Relaxed structures from a DFT study of an O vacancy near the interface of Hf0.5Zr0.5O2/SiO2 on Si(001)

They can include metastable forms and reference structures, such as a clean host or a free molecule. Learned potentials proposed many of the starting structures, and made any amorphous part.

A periodic cell (H4Hf17O129Si122Zr16), relaxed in r2SCAN:
288
Lattice="10.8885 0 0 0 10.8885 0 1.0861 -0.355 38.0228" pbc="T T T"
O 2.845 2.73 0.107
O 8.307 8.127 0.198
Si 9.44 9.296 0.242
Si 4.005 3.875 0.277
Si 1.981 7.035 0.338
Si 1.571 1.745 0.376
Si 4.086 9.369 0.378
Si 7.51 1.832 0.499
Si 7.238 6.943 0.5
Si 9.184 3.608 0.562
Si 0.234 8.162 1.508
Si 2.814 0.051 1.57
Si 5.669 2.793 1.61
Si 8.456 0.047 1.676
Si 3.003 5.472 1.711
Si 5.627 8.18 1.699
Si 0.091 2.777 1.822
Si 8.332 5.383 1.82
Si 4.265 1.382 2.936
Si 9.799 6.813 2.993
Si 1.523 9.538 2.972
Si 7.018 9.578 3.008
Si 6.919 4.1 3.143
Si 1.546 4.161 3.058
Si 4.334 6.811 3.107
Si 9.766 1.309 3.163
Si 8.397 8.182 4.346
Si 5.62 0.032 4.356
Si 2.925 2.741 4.352
Si 8.341 2.711 4.43
Si 0.216 5.5 4.437
Si 2.907 8.2 4.367
Si 0.245 -0.04 4.464
Si 5.638 5.473 4.514
Si 4.279 9.553 5.748
Si 1.599 1.379 5.768
Si 6.973 1.363 5.768
Si 4.246 4.085 5.786
Si 9.726 4.101 5.765
Si 7.053 6.846 5.785
Si 1.572 6.855 5.776
Si 9.729 9.51 5.778
Si 2.945 0.028 7.147
Si 8.357 0.004 7.106
Si 0.212 2.738 7.121
Si 5.633 2.736 7.128
Si 2.911 5.478 7.129
Si 5.659 8.201 7.125
Si 8.387 5.462 7.154
Si 11.09 8.17 7.152
Si 4.309 1.389 8.518
Si 9.715 1.37 8.47
Si 1.56 4.123 8.489
Si 6.996 4.091 8.492
Si 4.295 6.818 8.487
Si 9.741 6.818 8.533
Si 1.567 9.539 8.493
Si 7.025 9.553 8.502
Si 11.055 -0.01 9.829
Si 2.953 2.793 9.841
Si 5.691 0.036 9.868
Si 8.349 2.718 9.85
Si 5.649 5.456 9.861
Si 11.096 5.453 9.886
Si 2.95 8.19 9.853
Si 8.367 8.186 9.882
Si 1.559 1.389 11.083
Si 9.685 4.092 11.205
Si 1.586 6.832 11.222
Si 6.99 6.821 11.231
Si 4.351 9.546 11.201
Si 7.029 1.371 11.29
Si 4.318 4.117 11.278
Si 9.708 9.548 11.273
Si 2.964 0.093 12.414
Si 11.062 2.666 12.452
Si 2.967 5.529 12.615
Si 8.339 5.465 12.591
Si 5.682 8.195 12.637
Si 11.113 8.185 12.589
Si 8.334 -0.024 12.706
Si 5.683 2.743 12.668
Si 1.537 4.053 13.729
Si 1.669 9.617 13.771
Si 4.283 1.322 13.937
Si 9.736 6.823 13.943
Si 9.786 1.335 13.954
Si 7.016 4.126 14.059
Si 4.257 6.936 14.059
Si 7.008 9.493 14.164
Si 2.638 2.53 15.084
Si 10.942 5.193 15.089
Si 0.565 0.199 15.194
Si 8.733 2.973 15.231
Si 3.287 8.792 15.245
Si 5.854 5.787 15.328
Si 5.103 10.416 15.251
Si 8.251 7.86 15.476
O 1.576 1.409 15.626
O 9.851 4.096 15.707
O 7.069 6.78 15.788
H 0.847 5.827 16.166
O 3.082 3.327 16.432
H 5.378 -0.034 16.65
O 8.202 2.202 16.576
O 11.223 10.282 16.609
O 5.098 5.451 16.735
O 2.513 8.687 16.722
O 8.93 8.124 16.96
Si 1.31 9.396 17.578
O 6.504 3.623 17.887
Si 2.611 3.397 17.978
O 10.051 5.948 17.999
Si 7.87 2.77 18.057
O 1.085 3.998 18.082
Si 5.321 4.697 18.138
Si 9.805 7.54 18.208
O 11.245 8.277 18.254
O 9.243 3.516 18.546
O 2.692 1.925 18.619
O 3.842 4.235 18.656
Si 10.528 4.533 18.652
O 1.992 10.286 18.749
O 7.421 1.611 19.068
O 5.945 5.63 19.307
Si 2.094 0.788 19.585
O 9.023 7.778 19.64
O 0.587 1.294 19.946
O 6.638 10.16 20.04
O 10.778 4.8 20.223
Si 7.526 0.619 20.329
O 9.124 0.305 20.452
Si 6.39 5.276 20.825
O 2.957 0.629 20.94
Si 10.385 1.065 21.089
O 7.847 4.643 21.104
Si 9.232 8.057 21.231
Hf 6.007 8.885 21.38
O 5.305 4.227 21.464
O 6.371 6.754 21.515
O 10.42 9.015 21.56
O 3.273 5.817 21.693
O 7.111 1.245 21.751
Zr 9.759 4.523 21.83
O 10.027 2.457 21.917
O 4.152 8.305 21.937
O 9.381 6.662 22.109
O 7.894 8.645 22.058
O 2.893 3.185 22.215
Si 3.912 4.425 22.226
O 1.567 7.743 22.198
O 11.008 0.323 22.394
Si 3.037 7.238 22.415
O 5.38 10.362 22.658
Hf 3.22 1.106 22.851
O 11.324 4.802 23.2
Zr 0.703 9.281 23.16
Zr 7.614 6.699 23.354
O 2.595 10.038 23.381
Hf 6.576 0.908 23.646
O 4.935 2.016 23.689
O 1.618 1.846 23.773
O 6.483 5.079 23.824
O 3.849 4.673 23.878
Hf 10.453 1.603 23.984
O 8.88 4.909 23.97
O 8.416 2.04 24.074
O 3.35 7.248 24.094
O 5.89 7.673 24.078
Hf 1.899 3.843 24.236
Zr 4.45 9.259 24.211
O 11.492 7.862 24.721
O 10.626 -0.187 24.824
Zr 10.447 6.048 24.793
O 8.743 7.487 24.842
Zr 7.542 3.674 25.045
Hf 5.04 5.981 24.999
O 6.294 10.166 24.967
O 3.784 0.372 25.224
O 11.02 3.087 25.337
O 1.413 5.496 25.522
O 6.613 1.695 25.686
O 5.633 4.087 25.902
O 2.743 3.029 25.961
Zr 4.615 2.251 26.062
Hf 2.156 7.335 26.053
O 3.721 8.751 26.113
O 6.712 6.271 26.332
O 3.787 6.037 26.576
O 8.665 9.742 26.608
O 9.789 6.005 26.667
O 1.494 0.786 26.933
Hf 8.302 7.587 26.851
Hf 10.546 10.475 26.864
Zr 6.854 10.625 26.865
O 8.027 3.724 27.008
O 1.25 9.119 26.951
Zr 3.043 10.438 27.013
O 9.969 1.511 27.215
Hf 0.964 2.718 27.222
O 4.851 0.664 27.508
O 6.551 8.756 27.673
Zr 6.44 4.888 27.86
O 5.011 3.241 28.139
O 1.864 6.887 28.108
O 9.899 7.914 28.176
O 10.455 3.955 28.299
O 7.45 1.047 28.381
O 2.318 3.739 28.391
Hf 8.904 2.598 28.49
Zr 3.256 5.522 28.581
O 7.949 6.142 28.554
Hf 9.894 5.876 28.862
O 5.191 6.265 28.917
O 2.788 9.638 28.979
O 10.602 10.338 28.968
Zr 11.68 8.501 29.09
Zr 5.671 1.704 29.321
O 0.99 1.8 29.426
O 7.212 3.385 29.509
Hf 5.795 8.206 29.498
O 5.489 10.365 29.827
O 3.765 1.376 29.963
O 11.075 6.881 30.208
Hf 2.442 2.89 30.277
O 3.035 4.987 30.477
O 7.351 8 30.54
O 9.581 2.38 30.59
Hf 3.652 10.245 30.63
Zr 11.044 0.381 30.721
O 9.33 4.813 30.705
O 4.394 8.339 30.959
O 0.898 9.318 31.007
O 5.558 2.78 31.306
Si 10.252 3.697 31.422
Zr 7.571 3.434 31.531
O 0.936 3.683 31.457
O 2.024 0.786 31.7
Si 7.692 8.325 32.089
O 6.964 5.144 32.209
Hf 11.102 7.688 32.242
O 9.823 0.232 32.299
O 3.181 3.231 32.317
O 2.315 7.212 32.296
O 7.514 9.91 32.284
O 7.572 1.654 32.419
O 9.109 7.686 32.395
Zr 2.219 5.19 32.515
Si 4.642 2.677 32.657
O 3.298 9.826 32.79
Si 8.312 0.295 32.88
O 4.324 1.12 33.029
O 9.683 3.479 32.96
O 6.451 7.688 33
Si 2.825 0.455 33.103
Hf 3.954 7.886 33.1
O 4.69 5.988 33.255
Si 6.305 6.055 33.344
O 5.366 3.399 33.926
O 11.184 8.609 34.02
O 1.959 0.747 34.398
O 8.149 0.189 34.501
O 2.177 5.25 34.487
Si 9.955 3.454 34.619
O 7.148 5.836 34.702
O 3.213 7.651 34.922
O 11.449 2.843 35.016
O 9.666 4.95 35.149
O 8.706 2.609 35.196
O 3.428 2.605 35.39
O 9.188 7.501 35.37
Si 1.913 1.973 35.475
Si 5.052 2.875 35.46
Si 10.695 8.151 35.474
Si 7.761 1.338 35.569
O 6.15 1.659 35.597
Si 8.518 6.044 35.557
Si 2.281 6.461 35.551
O 11.704 6.996 36
O 5.384 3.88 36.698
O 10.737 9.294 36.666
O 8.186 0.868 37.045
O 1.816 1.325 36.959
O 2.829 5.865 36.968
O 8.008 5.865 37.088
H 10.729 3.7 37.249
H 5.821 9.589 37.19
O 4.098 7.872 37.919

A periodic cell (H4Hf17O129Si122Zr16), relaxed in r2SCAN:
288
Lattice="10.8885 0 0 0 10.8885 0 1.0861 -0.355 38.0228" pbc="T T T"
O 2.861 2.74 0.131
O 8.311 8.128 0.189
Si 9.448 9.293 0.245
Si 4.036 3.87 0.279
Si 1.596 1.746 0.409
Si 2.005 7.053 0.354
Si 4.103 9.392 0.406
Si 7.199 6.984 0.504
Si 7.525 1.83 0.568
Si 9.197 3.604 0.603
Si 0.243 8.166 1.516
Si 2.83 0.062 1.603
Si 5.68 2.8 1.647
Si 8.484 0.04 1.709
Si 3.03 5.478 1.711
Si 5.632 8.211 1.743
Si 8.317 5.404 1.8
Si 0.11 2.779 1.851
Si 4.276 1.392 2.967
Si 9.794 6.818 2.99
Si 1.53 9.542 2.987
Si 7.035 9.591 3.043
Si 1.567 4.173 3.068
Si 4.343 6.817 3.126
Si 9.789 1.31 3.19
Si 6.932 4.12 3.157
Si 5.632 0.044 4.382
Si 8.354 2.721 4.439
Si 2.935 2.753 4.372
Si 0.22 5.509 4.436
Si 2.913 8.204 4.383
Si 8.409 8.185 4.365
Si 0.262 -0.039 4.489
Si 5.649 5.483 4.533
Si 1.612 1.386 5.786
Si 6.986 1.378 5.784
Si 4.256 4.095 5.802
Si 9.739 4.109 5.773
Si 1.573 6.861 5.784
Si 7.063 6.853 5.803
Si 9.739 9.514 5.796
Si 4.288 9.558 5.762
Si 8.366 0.012 7.117
Si 0.219 2.744 7.132
Si 5.642 2.745 7.142
Si 2.915 5.486 7.137
Si 5.666 8.207 7.138
Si 2.956 0.033 7.162
Si 8.397 5.466 7.164
Si 0.209 8.175 7.166
Si 4.319 1.394 8.53
Si 9.722 1.377 8.48
Si 1.566 4.129 8.497
Si 7.005 4.098 8.503
Si 4.3 6.824 8.496
Si 9.748 6.822 8.543
Si 1.574 9.544 8.504
Si 7.032 9.561 8.51
Si 11.061 -0.005 9.837
Si 2.959 2.799 9.846
Si 5.698 0.04 9.877
Si 8.354 2.722 9.859
Si 5.653 5.461 9.869
Si 11.102 5.457 9.894
Si 2.955 8.194 9.863
Si 8.372 8.191 9.887
Si 1.566 1.394 11.086
Si 9.689 4.097 11.209
Si 1.59 6.835 11.228
Si 6.994 6.829 11.236
Si 4.358 9.55 11.208
Si 7.033 1.374 11.298
Si 4.323 4.12 11.284
Si 9.711 9.552 11.278
Si 2.97 0.098 12.416
Si 11.066 2.669 12.451
Si 2.97 5.529 12.619
Si 8.343 5.472 12.592
Si 5.685 8.196 12.645
Si 11.115 8.188 12.592
Si 8.336 -0.023 12.711
Si 5.684 2.744 12.672
Si 1.537 4.054 13.73
Si 1.673 9.621 13.766
Si 4.285 1.324 13.944
Si 9.79 1.339 13.95
Si 9.738 6.828 13.948
Si 7.018 4.133 14.053
Si 4.259 6.933 14.064
Si 7.007 9.496 14.17
Si 2.634 2.53 15.085
Si 10.945 5.197 15.091
Si 0.565 0.198 15.188
Si 8.734 2.981 15.217
Si 3.285 8.787 15.241
Si 5.854 5.782 15.334
Si 5.1 10.415 15.258
Si 8.247 7.861 15.477
O 1.575 1.405 15.63
O 9.852 4.098 15.702
O 7.066 6.78 15.787
H 0.85 5.828 16.169
O 3.074 3.337 16.426
O 8.188 2.206 16.55
O 11.211 10.266 16.592
H 5.375 -0.038 16.658
O 5.109 5.435 16.743
O 2.498 8.666 16.709
O 8.92 8.122 16.962
Si 1.296 9.378 17.562
O 6.488 3.59 17.907
Si 7.865 2.749 18.042
Si 2.599 3.396 17.973
O 10.035 5.936 17.994
O 1.074 3.995 18.078
Si 5.315 4.677 18.147
Si 9.792 7.527 18.207
O 11.233 8.263 18.247
O 9.234 3.5 18.532
O 2.676 1.916 18.594
O 3.831 4.226 18.657
Si 10.513 4.522 18.65
O 1.982 10.274 18.722
O 7.443 1.55 19.015
O 5.939 5.606 19.319
Si 2.077 0.776 19.554
O 9.008 7.763 19.637
O 0.572 1.279 19.923
O 6.65 10.118 20.014
O 10.76 4.786 20.219
Si 7.527 0.584 20.295
O 9.122 0.28 20.464
Si 6.393 5.237 20.833
O 2.946 0.608 20.903
Si 10.388 1.047 21.085
O 7.848 4.597 21.094
Si 9.22 8.035 21.228
Hf 6.008 8.839 21.349
O 5.311 4.187 21.474
O 6.381 6.713 21.529
O 10.415 8.986 21.551
O 7.083 1.244 21.693
O 3.283 5.779 21.707
Zr 9.753 4.503 21.837
O 10.04 2.438 21.916
O 4.155 8.263 21.937
O 9.362 6.639 22.101
O 7.885 8.627 22.057
O 2.881 3.16 22.202
Si 3.917 4.385 22.236
O 1.562 7.691 22.199
O 11.027 0.302 22.379
Si 3.035 7.199 22.421
O 5.405 10.31 22.621
Hf 3.173 1.064 22.815
O 11.331 4.817 23.182
Zr 0.696 9.242 23.151
O 2.586 9.992 23.32
Zr 7.614 6.674 23.372
Hf 6.595 0.877 23.587
O 4.914 1.969 23.633
O 1.613 1.831 23.774
O 6.486 5.044 23.848
O 3.861 4.615 23.894
Hf 10.449 1.565 23.988
O 8.427 1.988 24.042
O 8.884 4.894 23.967
O 3.358 7.216 24.096
O 5.894 7.642 24.091
Hf 1.873 3.84 24.22
Zr 4.444 9.221 24.177
O 11.498 7.844 24.729
Zr 10.453 6.034 24.798
O 8.753 7.479 24.848
O 10.639 10.647 24.797
O 6.268 10.165 24.935
Hf 5.058 5.948 25.024
O 3.73 0.341 25.127
Zr 7.533 3.637 25.061
O 11.009 3.095 25.304
O 1.417 5.483 25.523
O 6.599 1.691 25.599
Zr 4.562 2.222 25.817
O 2.718 3.031 25.966
O 5.608 4.046 25.958
Hf 2.171 7.325 26.073
O 3.727 8.772 26.1
O 6.73 6.284 26.36
O 3.794 6.046 26.565
O 8.643 9.745 26.608
O 9.799 5.998 26.674
Zr 6.835 -0.251 26.824
Hf 10.545 10.448 26.844
O 1.474 0.793 26.928
Hf 8.322 7.583 26.857
O 1.279 9.121 26.944
O 8.013 3.75 26.969
Zr 3.038 10.477 26.984
O 9.946 1.475 27.108
Hf 0.933 2.73 27.206
O 4.737 0.861 27.421
O 6.524 8.793 27.643
Zr 6.514 4.925 27.94
O 1.925 6.88 28.118
O 9.965 7.906 28.148
O 7.299 1.135 28.257
O 10.401 3.916 28.261
O 2.238 3.758 28.415
Hf 8.888 2.502 28.464
O 4.928 3.622 28.451
Zr 3.367 5.458 28.553
O 8.022 6.185 28.612
Hf 9.949 5.834 28.855
O 5.223 6.389 28.921
O 10.619 10.331 28.934
O 2.758 9.727 28.983
Zr 11.712 8.501 29.066
Zr 5.632 1.888 29.291
O 0.9 1.866 29.451
O 7.322 3.487 29.486
Hf 5.772 8.313 29.471
O 5.424 10.454 29.741
O 3.737 1.511 29.968
O 11.106 6.878 30.209
Hf 2.329 2.951 30.306
O 9.259 1.863 30.351
O 3.005 5.062 30.461
O 7.368 8.19 30.483
Hf 3.631 10.37 30.605
Zr 10.874 0.474 30.675
O 9.573 4.715 30.794
O 4.386 8.447 30.976
O 11.724 9.312 31.005
O 5.875 2.496 31.335
Zr 8.001 3.293 31.505
O 1.968 0.856 31.686
O 1.056 3.82 31.744
Si 7.694 8.398 32.049
Si 10.628 4.8 32.076
O 3.499 3.289 32.175
O 7.06 4.969 32.157
Hf 11.132 7.776 32.203
O 2.326 7.148 32.341
O 9.142 7.793 32.311
O 9.9 0.113 32.411
O 7.489 9.957 32.405
Si 4.862 2.548 32.602
Zr 2.601 5.121 32.555
O 7.844 1.734 32.728
O 3.178 9.817 32.781
O 6.467 7.608 32.873
Si 8.418 0.261 33.028
O 4.296 1.058 32.975
Hf 3.992 7.941 33.027
Si 2.754 0.468 33.079
O 9.793 3.727 33.13
O 4.707 5.933 33.074
Si 6.366 5.952 33.199
O 5.443 3.304 33.927
O 11.189 8.618 34.004
O 1.938 0.789 34.398
O 2.258 5.242 34.494
O 8.246 0.082 34.647
O 7.169 5.83 34.612
Si 9.988 3.488 34.776
O 3.33 7.62 34.88
O 11.501 2.896 35.14
O 8.787 2.547 35.288
O 9.208 7.488 35.342
O 3.478 2.573 35.401
O 9.64 4.943 35.394
Si 1.948 1.977 35.517
Si 5.111 2.812 35.464
Si 2.359 6.478 35.542
Si 10.709 8.146 35.462
Si 7.82 1.284 35.639
O 6.201 1.593 35.625
Si 8.465 6.067 35.578
O 11.765 7.009 35.925
O 5.435 3.835 36.694
O 10.757 9.274 36.665
O 1.866 1.291 36.985
O 2.869 5.894 36.972
O 8.189 0.84 37.136
O 7.847 6.001 37.078
H 5.844 9.612 37.222
H 10.767 3.665 37.295
O 4.113 7.898 37.94

A periodic cell (H4Hf17O129Si122Zr16, charge +1, net moment 1 μB), relaxed in r2SCAN:
288
Lattice="10.8885 0 0 0 10.8885 0 1.0861 -0.355 38.0228" pbc="T T T"
O 2.858 2.746 0.156
O 8.312 8.132 0.214
Si 9.45 9.294 0.232
Si 4.036 3.873 0.266
Si 2.008 7.05 0.336
Si 1.593 1.747 0.399
Si 4.108 9.395 0.394
Si 7.201 6.981 0.493
Si 7.528 1.831 0.551
Si 9.202 3.607 0.591
Si 0.247 8.165 1.516
Si 2.834 0.063 1.601
Si 5.683 2.801 1.646
Si 8.484 0.043 1.708
Si 3.03 5.479 1.712
Si 5.634 8.212 1.741
Si 8.322 5.401 1.8
Si 0.108 2.78 1.852
Si 4.279 1.393 2.959
Si 9.797 6.818 2.982
Si 1.532 9.544 2.98
Si 7.038 9.592 3.035
Si 1.569 4.173 3.059
Si 4.342 6.82 3.119
Si 9.787 1.311 3.187
Si 6.933 4.12 3.153
Si 5.635 0.046 4.383
Si 8.354 2.723 4.445
Si 2.937 2.752 4.375
Si 0.22 5.507 4.437
Si 2.913 8.207 4.386
Si 8.411 8.185 4.366
Si 0.263 -0.039 4.489
Si 5.647 5.483 4.532
Si 1.611 1.386 5.782
Si 6.986 1.377 5.782
Si 4.258 4.095 5.8
Si 9.74 4.11 5.772
Si 1.574 6.859 5.78
Si 7.063 6.852 5.798
Si 9.741 9.513 5.792
Si 4.29 9.56 5.757
Si 8.368 0.01 7.122
Si 0.221 2.743 7.137
Si 5.643 2.745 7.148
Si 2.916 5.485 7.142
Si 5.667 8.207 7.142
Si 2.957 0.033 7.166
Si 8.397 5.466 7.169
Si 0.21 8.174 7.17
Si 4.319 1.394 8.53
Si 9.722 1.376 8.48
Si 1.567 4.128 8.498
Si 7.006 4.098 8.504
Si 4.302 6.823 8.495
Si 9.748 6.823 8.542
Si 1.576 9.543 8.503
Si 7.032 9.559 8.51
Si 11.062 -0.006 9.844
Si 5.699 0.039 9.884
Si 8.354 2.721 9.868
Si 2.959 2.798 9.855
Si 5.654 5.461 9.877
Si 11.103 5.457 9.899
Si 2.957 8.194 9.87
Si 8.372 8.19 9.895
Si 1.567 1.391 11.089
Si 9.69 4.098 11.211
Si 1.591 6.835 11.229
Si 6.995 6.828 11.24
Si 4.36 9.546 11.21
Si 7.033 1.372 11.302
Si 4.324 4.118 11.288
Si 9.711 9.551 11.28
Si 2.971 0.096 12.428
Si 11.068 2.668 12.462
Si 2.97 5.529 12.626
Si 8.343 5.469 12.606
Si 11.115 8.185 12.6
Si 8.335 -0.026 12.719
Si 5.685 2.743 12.683
Si 5.686 8.196 12.656
Si 1.537 4.057 13.733
Si 1.674 9.615 13.768
Si 4.287 1.323 13.952
Si 9.791 1.334 13.951
Si 9.74 6.826 13.953
Si 7.017 4.13 14.061
Si 4.256 6.935 14.067
Si 7.008 9.496 14.178
Si 2.633 2.534 15.097
Si 10.949 5.198 15.106
Si 0.565 0.193 15.2
Si 8.736 2.973 15.233
Si 5.849 5.781 15.349
Si 3.283 8.788 15.256
Si 5.104 10.418 15.271
Si 8.252 7.859 15.491
O 1.572 1.405 15.621
O 9.855 4.094 15.694
O 7.067 6.779 15.777
H 0.857 5.83 16.179
O 3.069 3.341 16.43
O 8.193 2.194 16.557
O 11.213 10.258 16.594
H 5.385 -0.033 16.668
O 5.097 5.447 16.749
O 2.496 8.662 16.713
O 8.924 8.12 16.965
Si 1.296 9.374 17.579
O 6.495 3.605 17.872
Si 2.597 3.395 17.985
O 10.035 5.932 17.984
Si 7.862 2.751 18.05
O 1.073 3.997 18.075
Si 5.318 4.679 18.154
Si 9.792 7.52 18.219
O 11.234 8.255 18.248
O 9.236 3.498 18.525
O 2.674 1.91 18.588
O 3.835 4.221 18.658
Si 10.513 4.523 18.66
O 1.986 10.275 18.723
O 7.416 1.566 19.023
O 5.946 5.604 19.318
Si 2.079 0.777 19.565
O 9.002 7.758 19.637
O 0.573 1.28 19.923
O 6.647 10.12 20.01
O 10.76 4.794 20.221
Si 7.52 0.587 20.298
O 9.12 0.292 20.44
Si 6.397 5.241 20.838
O 2.951 0.608 20.905
Si 10.382 1.05 21.081
O 7.851 4.596 21.086
Si 9.219 8.038 21.231
Hf 6.006 8.846 21.355
O 5.312 4.191 21.471
O 6.387 6.718 21.525
O 10.421 8.988 21.532
O 7.087 1.24 21.698
O 3.284 5.779 21.701
Zr 9.751 4.505 21.846
O 10.038 2.443 21.909
O 4.154 8.264 21.928
O 9.361 6.643 22.101
O 7.888 8.636 22.057
O 2.885 3.159 22.199
Si 3.917 4.387 22.234
O 1.561 7.692 22.193
O 11.012 0.301 22.376
Si 3.034 7.2 22.416
O 5.398 10.318 22.622
Hf 3.178 1.065 22.823
Zr 0.695 9.241 23.145
O 11.333 4.82 23.18
O 2.582 9.993 23.316
Zr 7.615 6.682 23.376
Hf 6.594 0.878 23.594
O 4.917 1.976 23.638
O 1.61 1.832 23.767
O 6.487 5.05 23.842
O 3.86 4.619 23.891
Hf 10.447 1.564 23.987
O 8.426 1.993 24.04
O 8.885 4.896 23.962
O 3.357 7.218 24.091
O 5.893 7.648 24.086
Hf 1.874 3.841 24.217
Zr 4.44 9.223 24.177
O 11.498 7.844 24.723
Zr 10.454 6.034 24.798
O 8.756 7.482 24.849
O 10.639 10.647 24.794
O 6.264 10.166 24.936
Hf 5.057 5.951 25.019
O 3.726 0.345 25.122
Zr 7.532 3.64 25.058
O 11.008 3.098 25.3
O 1.417 5.483 25.522
O 6.6 1.691 25.603
Zr 4.563 2.226 25.823
O 2.717 3.032 25.963
O 5.608 4.05 25.951
Hf 2.17 7.327 26.069
O 3.725 8.773 26.097
O 6.73 6.284 26.355
O 3.794 6.048 26.562
O 8.641 9.745 26.607
O 9.798 5.996 26.674
Hf 10.543 10.449 26.84
Zr 6.833 10.634 26.825
O 1.472 0.795 26.928
Hf 8.32 7.584 26.857
O 1.275 9.121 26.941
O 8.011 3.75 26.967
Zr 3.035 10.478 26.979
O 9.944 1.476 27.103
Hf 0.929 2.732 27.199
O 4.735 0.857 27.421
O 6.526 8.787 27.643
Zr 6.512 4.925 27.934
O 1.921 6.878 28.115
O 9.963 7.904 28.148
O 7.299 1.131 28.258
O 10.399 3.914 28.262
O 4.927 3.613 28.438
O 2.236 3.755 28.414
Hf 8.885 2.501 28.459
Zr 3.363 5.457 28.545
O 8.019 6.183 28.61
Hf 9.946 5.833 28.85
O 5.219 6.384 28.92
O 10.616 10.331 28.931
O 2.755 9.724 28.978
Zr 11.71 8.501 29.06
Zr 5.63 1.885 29.285
O 0.896 1.864 29.454
O 7.317 3.484 29.484
Hf 5.774 8.306 29.468
O 5.421 10.445 29.737
O 3.737 1.506 29.971
O 11.102 6.878 30.21
Hf 2.328 2.946 30.303
O 9.253 1.861 30.351
O 3.005 5.061 30.459
O 7.368 8.185 30.483
Hf 3.628 10.365 30.597
Zr 10.87 0.473 30.671
O 9.569 4.711 30.794
O 4.385 8.441 30.976
O 11.725 9.312 31.002
O 5.875 2.492 31.334
Zr 7.998 3.289 31.497
O 1.967 0.855 31.688
O 1.055 3.819 31.743
Si 7.693 8.399 32.048
Si 10.627 4.8 32.072
O 3.497 3.288 32.177
O 7.062 4.966 32.16
Hf 11.13 7.774 32.191
O 2.324 7.15 32.341
O 9.141 7.797 32.321
O 9.9 0.112 32.413
O 7.484 9.958 32.404
Zr 2.598 5.122 32.542
Si 4.86 2.547 32.597
O 7.844 1.738 32.738
O 3.181 9.817 32.782
O 6.466 7.608 32.875
Si 8.417 0.261 33.023
O 4.296 1.062 32.989
Hf 3.995 7.941 33.017
Si 2.756 0.466 33.076
O 9.797 3.725 33.133
O 4.707 5.931 33.075
Si 6.364 5.952 33.194
O 5.443 3.304 33.925
O 11.198 8.61 34.003
O 1.941 0.787 34.4
O 2.249 5.24 34.49
O 8.245 0.078 34.646
O 7.167 5.831 34.613
Si 9.988 3.487 34.77
O 3.333 7.62 34.882
O 11.499 2.895 35.151
O 8.791 2.547 35.298
O 3.479 2.574 35.418
O 9.642 4.94 35.4
O 9.212 7.487 35.355
Si 1.948 1.978 35.509
Si 5.111 2.811 35.453
Si 2.359 6.477 35.527
Si 10.715 8.141 35.453
Si 7.82 1.283 35.628
O 6.202 1.596 35.634
Si 8.466 6.064 35.568
O 11.772 7.014 35.944
O 5.433 3.834 36.693
O 10.754 9.274 36.663
O 1.865 1.293 36.986
O 2.873 5.889 36.965
O 8.185 0.836 37.134
O 7.85 5.999 37.078
H 5.848 9.614 37.213
H 10.785 3.683 37.294
O 4.116 7.899 37.946
